Relaxed structures from a DFT study of interstitial H near the interface of Si3N4 on Si(001)

They can include metastable forms and reference structures, such as a clean host or a free molecule. Learned potentials proposed many of the starting structures, and made any amorphous part.

A periodic cell (H37N144Si326, charge -1), relaxed in HSE06:
507
Lattice="11.5491 11.5491 0 -11.5491 11.5491 0 0.5542 0.4135 28.1478" pbc="T T T"
Si 6.553 8.955 0.029
H -4.466 14.152 0.023
N 6.882 15.165 0.009
N -0.111 5.002 0.12
N 6.55 10.642 0.123
N -4.692 15.138 0.135
N -0.13 16.533 0.136
H 0.104 5.985 0.234
H -5.237 12.689 0.187
Si -4.843 9.585 0.276
H 0.133 17.492 0.319
N -7.432 11.812 0.533
N -7.51 15.524 0.487
N 4.049 15.503 0.47
N 4.153 11.774 0.576
Si -1.854 11.884 0.834
Si 9.712 12.01 0.794
Si -1.843 8.483 0.945
Si -1.623 4.572 0.967
Si -1.624 16.082 0.992
Si -1.833 20.026 0.963
Si 2.498 15.013 1.141
Si 2.49 3.469 1.155
Si -9.003 11.506 1.225
Si 2.544 11.518 1.236
Si 5.664 15.388 1.2
Si -5.912 12.073 1.323
Si -5.931 15.479 1.283
Si 2.899 19.278 1.336
Si 2.816 7.733 1.366
Si -6.241 7.869 1.414
Si 5.647 11.434 1.409
Si 5.204 7.889 1.569
N -5.121 10.606 1.669
Si -1.596 2.38 2.21
Si -1.632 13.871 2.201
Si 2.153 17.229 2.336
Si 2.126 5.669 2.367
Si -1.774 6.402 2.366
Si -1.773 17.936 2.37
Si -5.642 5.85 2.454
Si 5.889 5.9 2.548
Si 9.653 10.21 2.485
Si -9.348 9.636 2.568
Si 2.181 9.649 2.604
Si -1.883 10.144 2.556
Si 5.997 13.492 2.552
Si -9.291 13.358 2.712
Si 2.257 13.359 2.701
Si -5.708 13.749 2.85
Si 5.731 9.719 2.944
Si -5.616 9.539 2.955
Si 0.18 6.066 3.709
Si 8.031 13.715 3.722
Si 0.202 17.612 3.688
Si 0.189 2.162 3.783
Si -3.667 6.053 3.764
Si 0.13 9.87 3.802
Si -3.535 13.718 3.764
Si 0.176 13.692 3.776
Si -3.656 17.612 3.792
Si 0.132 21.439 3.764
Si 3.961 5.817 3.914
Si 4.005 17.368 3.854
Si 7.845 9.859 3.958
Si 4.148 13.508 4.039
Si -7.589 9.84 4.108
Si -3.62 9.759 4.107
Si 3.859 9.769 4.238
Si -7.544 13.598 4.219
Si -3.619 4.085 5.112
Si 0.176 4.122 5.118
Si -3.609 15.64 5.147
Si 0.181 15.663 5.096
Si 0.188 19.485 5.133
Si 0.172 0.234 5.191
Si -7.534 7.783 5.243
Si 0.193 7.92 5.172
Si 0.171 11.78 5.202
Si 7.902 11.829 5.228
Si 3.961 7.737 5.338
Si -3.63 7.808 5.341
Si 7.874 7.901 5.254
Si -3.65 11.807 5.252
Si 4.061 15.516 5.276
Si 3.994 4.035 5.407
Si -7.538 11.691 5.514
Si 4.015 11.711 5.497
Si -1.725 4.063 6.522
Si -1.705 15.626 6.531
Si 2.075 15.601 6.54
Si 2.016 4.087 6.627
Si -5.602 7.841 6.61
Si -1.683 7.829 6.619
Si 2.038 7.865 6.639
Si 5.947 7.854 6.61
Si -1.729 11.743 6.617
Si 9.818 11.737 6.602
Si -5.529 15.602 6.586
Si 6.022 15.591 6.555
Si -1.715 19.422 6.557
Si 2.077 19.437 6.563
Si -5.531 11.747 6.703
Si -9.535 11.757 6.696
Si 2.021 11.778 6.692
Si 6.021 11.75 6.688
Si -1.731 2.156 7.921
Si -1.725 13.714 7.929
Si -1.721 17.516 7.945
Si 2.081 17.515 7.922
Si 2.042 2.166 7.994
Si -5.583 5.935 7.965
Si -1.711 5.927 7.982
Si 2.042 5.972 8.013
Si 5.979 5.952 7.978
Si -9.477 9.775 7.975
Si -5.57 9.761 7.981
Si -1.733 9.775 7.967
Si 2.073 9.793 7.984
Si 5.978 9.772 7.98
Si 9.815 9.78 7.956
Si -5.568 13.709 7.994
Si 2.049 13.731 7.982
Si 5.984 13.711 7.981
Si -3.66 5.954 9.319
Si 4.017 5.969 9.303
Si -3.659 9.748 9.348
Si -7.526 9.78 9.306
Si 4.025 9.786 9.311
Si 7.891 9.751 9.343
Si -7.538 13.714 9.303
Si -3.632 13.713 9.323
Si 4.015 13.717 9.294
Si 7.914 13.71 9.319
Si -3.648 17.513 9.322
Si 0.191 17.507 9.32
Si 4.011 17.511 9.285
Si 0.142 2.156 9.357
Si 0.166 5.942 9.392
Si 0.175 9.762 9.365
Si 0.151 13.718 9.352
Si 0.174 21.3 9.355
Si -7.529 11.74 10.597
Si -3.654 11.743 10.606
Si 0.175 11.742 10.632
Si 4.022 11.747 10.596
Si 7.895 11.743 10.605
Si 11.721 11.73 10.63
Si -3.666 4.074 10.721
Si 4.005 4.078 10.69
Si -3.676 7.826 10.746
Si 7.877 7.833 10.747
Si 4.019 7.859 10.708
Si -3.662 15.628 10.72
Si 0.182 15.634 10.733
Si 4.001 15.628 10.683
Si 0.185 19.376 10.749
Si 4.017 19.401 10.699
Si 0.178 4.057 10.765
Si 0.174 7.839 10.771
Si -5.597 11.778 11.922
Si 5.953 11.78 11.924
Si -1.746 11.683 11.968
Si 9.801 11.678 11.968
Si -9.441 11.757 11.959
Si 2.111 11.763 11.959
Si -5.628 15.641 12.048
Si 5.916 15.64 12.046
Si -1.75 4.077 12.098
Si 2.121 4.079 12.11
Si -5.631 7.833 12.102
Si -1.758 7.796 12.121
Si 2.123 7.839 12.13
Si 5.922 7.838 12.105
Si -1.739 15.636 12.085
Si 2.116 15.637 12.098
Si -1.747 19.341 12.109
Si 2.124 19.385 12.124
Si -5.57 9.875 13.276
Si 2.079 9.866 13.332
Si 5.981 9.878 13.28
Si -1.734 13.622 13.261
Si 9.808 13.612 13.27
Si -5.662 13.681 13.314
Si 5.884 13.681 13.315
Si 2.077 21.408 13.331
Si 2.153 2.102 13.36
Si -1.755 9.772 13.36
Si 9.799 9.764 13.356
Si 2.15 13.66 13.354
Si -1.747 5.923 13.599
Si 2.143 5.935 13.605
Si 5.885 5.919 13.564
Si -1.743 17.475 13.594
Si 2.143 17.485 13.604
Si 5.883 17.466 13.563
Si -3.688 13.579 14.522
Si 7.855 13.573 14.529
Si 0.182 2.025 14.593
Si -7.5 10.021 14.57
Si 4.05 10.024 14.573
Si 0.183 13.577 14.591
Si -3.688 9.745 14.679
Si 7.865 9.742 14.68
Si 0.162 9.784 14.71
Si 0.161 21.329 14.713
Si -7.518 13.742 14.793
Si 4.028 13.746 14.792
Si -3.737 5.847 14.925
Si -3.733 17.399 14.92
Si 0.215 5.924 14.986
Si 0.214 17.475 14.987
Si 4.027 5.927 15.115
Si 4.027 17.474 15.116
Si -3.697 11.73 15.916
Si 7.847 11.725 15.921
Si -7.433 8.22 15.973
Si 4.116 8.222 15.973
Si 0.097 11.729 16.015
Si 11.644 11.726 16.017
Si 0.172 3.789 16.097
Si -3.778 7.871 16.146
Si 7.773 7.87 16.149
Si -7.535 11.826 16.123
Si 4.012 11.83 16.125
Si -3.682 15.293 16.075
Si 0.172 15.339 16.097
Si 7.863 15.288 16.082
Si 0.294 7.981 16.236
Si 0.287 19.529 16.245
Si -7.553 15.358 16.571
Si 3.996 15.354 16.576
H -1.922 9.809 17.102
H 9.616 9.807 17.122
Si -1.751 3.147 17.279
Si -1.799 8.319 17.288
Si -1.86 12.23 17.274
Si 9.685 12.227 17.276
Si -1.751 14.7 17.279
Si -1.807 19.866 17.307
Si 2.353 8.682 17.394
Si -5.518 11.707 17.377
Si 6.026 11.702 17.383
Si -9.556 11.784 17.394
Si 1.992 11.787 17.397
Si 2.352 20.226 17.394
Si -5.646 8.532 17.463
Si 5.902 8.529 17.463
Si -5.38 14.771 17.638
Si 6.166 14.759 17.65
Si 1.813 3.307 17.73
Si 1.81 14.853 17.732
N -5.458 10.138 18.16
N 6.082 10.132 18.166
N -9.44 10.243 18.249
N 2.115 10.247 18.252
N -5.27 13.109 18.438
N 1.634 1.639 18.468
N 2.768 7.435 18.541
N 6.273 13.096 18.454
N 1.629 13.187 18.475
N 2.769 18.976 18.54
N -5.909 7.382 18.738
N 5.645 7.383 18.742
H -5.16 6.707 18.848
H 6.372 6.678 18.814
N -1.739 3.981 18.868
N 1.339 4.519 18.936
H 0.041 7.195 18.875
H -4.718 10.101 18.87
H 6.816 10.096 18.882
N -1.741 15.54 18.865
N -4.898 15.889 18.933
N 6.651 15.872 18.946
N 1.337 16.065 18.938
H 0.038 18.734 18.875
N 4.017 5.102 19.426
Si 4.17 6.835 19.411
N -0.402 9.877 19.416
Si -1.606 11.138 19.381
Si 9.938 11.145 19.389
N 4.018 16.638 19.43
Si 4.171 18.374 19.41
N -0.411 21.428 19.425
Si 1.357 7.335 19.534
Si 1.355 18.875 19.53
Si -1.71 8.698 19.593
Si -1.72 20.258 19.618
Si -3.319 4.049 19.668
Si -3.321 15.616 19.662
Si -0.213 4.233 19.756
Si 1.253 10.146 19.786
Si -0.217 15.786 19.756
Si 1.249 21.692 19.783
Si 0.795 1.36 20.035
Si 0.789 12.908 20.044
N -2.781 10.054 20.085
N 8.765 10.071 20.123
N -0.868 12.404 20.205
N 10.685 12.413 20.198
Si -5.139 13.246 20.198
Si 6.414 13.234 20.216
Si 5.372 15.845 20.191
Si -6.178 15.854 20.179
Si 2.472 4.894 20.258
Si 2.471 16.436 20.261
H -1.488 13.177 20.421
H 10.066 13.187 20.407
N 1.64 8.729 20.544
N 1.632 20.272 20.539
N 7.833 14.15 20.602
N -3.73 14.177 20.599
N 0.521 2.914 20.65
N 5.108 14.249 20.703
N -6.447 14.26 20.684
N 0.508 14.465 20.654
N 1.738 6.329 20.809
H -7.562 10.267 20.834
N -9.95 11.529 20.791
N 1.601 11.53 20.802
N 1.74 17.874 20.808
N -2.248 7.734 20.946
H 4 10.247 20.885
H -5.404 8.674 20.975
H 6.142 8.674 21.034
N -2.245 19.307 20.987
N -3.148 5.022 21.083
N -3.152 16.599 21.075
N 4.146 7.167 21.184
N 4.146 18.705 21.18
N -0.597 5.045 21.264
N -0.597 16.606 21.262
Si 2.568 7.716 21.536
N -5.568 12.111 21.463
N 5.99 12.11 21.505
Si 2.573 19.264 21.527
H -5.025 5.772 21.625
Si -3.187 9.194 21.563
Si 8.361 9.214 21.601
H -5.023 17.338 21.595
Si -1.951 6.137 21.678
N -4.916 9.225 21.676
N 6.635 9.23 21.729
N 5.774 16.645 21.664
N -5.767 16.656 21.651
Si -1.948 17.693 21.685
N 3.095 4.375 21.803
N -7.562 10.393 21.846
N 3.085 15.912 21.806
N 3.993 10.396 21.894
Si -0.29 3.469 22.038
Si -0.301 15.03 22.04
Si -3.246 15.137 21.98
Si 8.325 15.105 21.982
Si -6.66 13.339 22.138
Si 4.286 5.698 22.206
Si -5.847 10.566 22.249
Si -8.888 11.468 22.216
Si 2.652 11.468 22.237
Si 4.882 13.337 22.158
Si 4.275 17.238 22.211
Si 5.705 10.573 22.295
N -8.374 13.121 22.346
N -1.745 2.731 22.36
N 3.167 13.119 22.358
N -1.766 14.317 22.353
H 0.019 8.746 22.524
H 0.046 20.285 22.495
Si 2.512 3.103 22.825
H -0.476 11.561 22.768
H 11.018 11.566 22.804
Si 2.495 14.648 22.834
N -0.245 19.49 23.05
N -0.263 7.932 23.056
N 2.396 8.069 23.121
N 2.401 19.611 23.113
N 0.831 3.042 23.214
N -2.554 9.518 23.164
N 8.974 9.528 23.231
N 0.813 14.595 23.22
N -2.278 6.398 23.402
N -2.266 17.953 23.419
N -3.549 15.344 23.688
N 8.018 15.31 23.686
Si -1.755 8.062 23.845
N -9.456 10.834 23.784
N 2.087 10.836 23.807
N -0.647 11.52 23.769
N 10.889 11.522 23.812
N -3.326 12.472 23.788
N -6.093 13.579 23.787
N 5.433 13.564 23.817
Si -1.732 19.619 23.831
N 4.227 5.938 23.913
Si 1.089 7.416 23.944
N -5.514 10.814 23.938
N 8.226 12.473 23.86
Si -2.446 13.934 23.871
Si 9.128 13.933 23.891
N 4.2 17.461 23.913
Si 1.103 18.964 23.944
N 6.053 10.809 24.005
N 1.366 5.777 24.106
Si -2.314 11.05 24.097
N 1.343 17.322 24.126
Si 9.231 11.066 24.183
H 4.407 7.921 24.264
Si 2.64 9.244 24.322
H 4.41 19.465 24.268
Si 2.674 20.795 24.303
N 3.093 3.519 24.363
Si -4.956 12.391 24.393
Si 6.588 12.419 24.445
N 3.061 15.052 24.379
Si -3.158 5.283 24.456
H 0.614 5.26 24.55
Si -3.161 16.852 24.477
H 0.584 16.82 24.576
Si 2.837 5.19 24.744
N -7.251 8.841 24.669
N 4.277 8.827 24.703
Si 0.449 2.741 24.839
N -4.528 6.183 24.849
Si 0.777 11.53 24.774
Si 0.426 14.284 24.844
Si 2.818 16.729 24.756
Si 0.805 23.087 24.763
N -4.504 17.832 24.887
Si 5.496 5.626 25.02
N -1.281 14.044 25.044
Si -7.069 14.324 25.045
Si 5.479 17.132 25.01
N -1.256 2.512 25.063
Si 4.445 14.313 25.071
Si -5.909 9.714 25.24
N 1.367 8.441 25.319
Si 5.55 9.76 25.29
N 1.4 19.988 25.316
N 1.304 1.479 25.525
N 1.282 13.022 25.534
N -1.5 8.378 25.573
N -1.454 19.944 25.552
N -2.736 10.783 25.725
N -6.313 15.671 25.79
N 5.199 15.651 25.801
N 0.408 4.07 25.912
N -4.537 8.745 25.898
N 8.807 10.829 25.857
N 0.359 15.598 25.945
N -2.419 4.881 25.991
N -2.467 16.393 26.019
N 0.307 10.712 26.148
N -4.965 12.491 26.135
N 0.341 22.266 26.137
Si 0.051 9.032 26.249
N 6.575 12.544 26.187
Si -1.24 3.717 26.253
Si -4.788 7.106 26.338
N 6.983 8.83 26.284
Si -2.866 9.2 26.326
N -7.617 13.237 26.262
N 3.914 13.233 26.302
Si -1.288 15.215 26.259
Si 0.113 20.591 26.252
Si 6.778 7.062 26.442
Si 8.819 9.22 26.356
N 2.824 5.327 26.483
N -6.687 10.52 26.536
N 4.769 10.553 26.547
N 2.799 16.87 26.495
N 5.193 18.049 26.53
N 5.203 6.502 26.567
Si -3.571 11.739 26.935
Si 2.303 13.238 26.939
Si -9.22 13.251 26.928
H -7.365 9.941 27.011
H 4.024 10.029 26.983
Si 8.001 11.934 27.033
Si -6.503 12.146 26.956
Si 5.04 12.163 27.005
Si 4.446 5.05 27.071
Si 4.438 16.613 27.068
Si 1.434 4.557 27.164
Si 1.413 16.091 27.174
H -1.294 3.256 27.64
Si -2.95 5.177 27.642
N -3.713 6.687 27.575
H -1.426 14.666 27.612
Si -2.959 16.634 27.693
N -3.738 18.141 27.684
Si 0.451 11.034 27.833
Si 0.444 22.629 27.814
N 2.1 3.171 27.934
N -2.533 12.579 27.912
N 9.035 12.871 27.898
N 2.081 14.706 27.94
N 0.067 9.22 28.022
N -9.521 11.884 27.992
N 2.037 11.859 27.995
N 0.044 20.809 28.016
H -3.338 7.455 28.122
H 2.992 8.335 28.085
N 8.837 9.006 28.065
N -2.726 9.165 28.095
H 7.763 14.612 28.063
H -3.149 18.881 28.056
H 2.999 19.885 28.076
